Relaxed surfaces of TaZr3C4 (Pm-3m)

Miller indices refer to the conventional cell with roughly a = 4.7 Å. A slab's termination, or an adsorbate's site, needn't be the most stable one. Unless it was free, the lattice is the bulk crystal's, which may come from another functional.

A (100) slab (8 C, 2 Ta and 6 Zr atoms), relaxed in r2SCAN with the first 8 atoms held:
16
Lattice="4.6402 0 0 0 4.6402 0 0 0 21.9603" pbc="T T F"
C 2.32 2.32 6.231
C 0 0 6.34
Zr 2.32 0 6.331
Zr 0 2.32 6.331
Ta 0 0 8.57
C 2.32 0 8.57
C 0 2.32 8.57
Zr 2.32 2.32 8.57
C 0 0 10.929
Zr 2.32 0 10.871
Zr 0 2.32 10.871
C 2.32 2.32 10.927
Ta 0 0 13.02
C 2.32 0 13.223
C 0 2.32 13.223
Zr 2.32 2.32 13.181

A (100) slab (8 C, 2 Ta and 6 Zr atoms), relaxed in r2SCAN with the first 8 atoms held:
16
Lattice="4.6402 0 0 0 4.6402 0 0 0 21.9603" pbc="T T F"
C 2.32 0 6.238
C 0 2.32 6.238
Zr 2.32 2.32 6.284
Ta 0 0 6.451
C 0 0 8.57
Zr 2.32 0 8.57
Zr 0 2.32 8.57
C 2.32 2.32 8.57
Ta 0 0 10.873
C 2.32 0 10.905
C 0 2.32 10.905
Zr 2.32 2.32 10.874
C 0 0 13.118
Zr 2.32 0 13.13
Zr 0 2.32 13.13
C 2.32 2.32 13.223

A (100) slab with H added as an adsorbate (16 C, 1 H, 4 Ta and 12 Zr atoms), relaxed in r2SCAN with the first 16 atoms held:
33
Lattice="4.6402 4.6402 0 -4.6402 4.6402 0 0 0 21.9603" pbc="T T F"
C 0 2.32 6.238
C -2.32 4.64 6.238
C 2.32 4.64 6.238
C 0 6.96 6.238
Zr -2.32 2.32 6.284
Zr 2.32 2.32 6.284
Ta 0 0 6.451
Ta 0 4.64 6.451
C 0 0 8.57
C -2.32 2.32 8.57
Zr 0 2.32 8.57
C 2.32 2.32 8.57
Zr -2.32 4.64 8.57
C 0 4.64 8.57
Zr 2.32 4.64 8.57
Zr 0 6.96 8.57
Zr -2.319 2.321 10.839
Ta 0 0 10.861
C 0.004 2.322 10.91
Zr 2.319 2.319 10.859
C -2.319 4.644 10.91
Ta 0.002 4.642 10.861
C 2.322 4.637 10.913
C -0.003 6.962 10.913
C 0.005 0.005 13.128
Zr -0.032 2.324 13.106
Zr -2.317 4.608 13.106
C 0.005 4.645 13.128
Zr 2.323 4.679 13.11
Zr 0.039 6.964 13.11
C -2.314 2.326 13.225
C 2.328 2.328 13.282
H 2.184 2.184 14.389

A (100) slab with H added as an adsorbate (16 C, 1 H, 4 Ta and 12 Zr atoms), relaxed in r2SCAN with the first 16 atoms held:
33
Lattice="4.6402 4.6402 0 -4.6402 4.6402 0 0 0 21.9603" pbc="T T F"
C -2.32 2.32 6.231
C 2.32 2.32 6.231
C 0 0 6.34
Zr 0 2.32 6.331
Zr -2.32 4.64 6.331
C 0 4.64 6.34
Zr 2.32 4.64 6.331
Zr 0 6.96 6.331
Ta 0 0 8.57
Zr -2.32 2.32 8.57
C 0 2.32 8.57
Zr 2.32 2.32 8.57
C -2.32 4.64 8.57
Ta 0 4.64 8.57
C 2.32 4.64 8.57
C 0 6.96 8.57
Zr 2.32 4.64 10.845
C 0.001 0 10.925
C -2.32 2.33 10.933
Zr 0 2.32 10.864
Zr -2.32 4.64 10.883
C -0.001 4.64 10.925
C -2.32 6.951 10.933
Zr 0 6.961 10.864
Ta 0.081 4.643 12.999
Ta 4.56 4.643 12.999
C 0 2.318 13.218
Zr 2.32 2.338 13.151
C 2.32 4.64 13.217
Zr 2.32 6.941 13.151
C 0 6.958 13.218
C -2.32 4.64 13.278
H -2.32 4.642 14.399
